Relaxed crystal structures

BeZnPo2 (I-42d), relaxed in r2SCAN:
{"group": "I-42d", "cell": {"a": 6.114, "c": 12.101}, "sites": [["Zn", "4a", 0, 0, 0], ["Be", "4b", 0, 0, 0.5], ["Po", "8d", 0.2756, 0.25, 0.125]]}

ZnBeTe2 (Cmmm), relaxed in r2SCAN:
{"group": "Cmmm", "cell": {"a": 9.938, "b": 10.383, "c": 4.165}, "sites": [["Be", "4g", 0.1676, 0, 0], ["Zn", "4j", 0, 0.3273, 0.5], ["Te", "4i", 0, 0.1771, 0], ["Te", "4h", 0.3004, 0, 0.5]]}
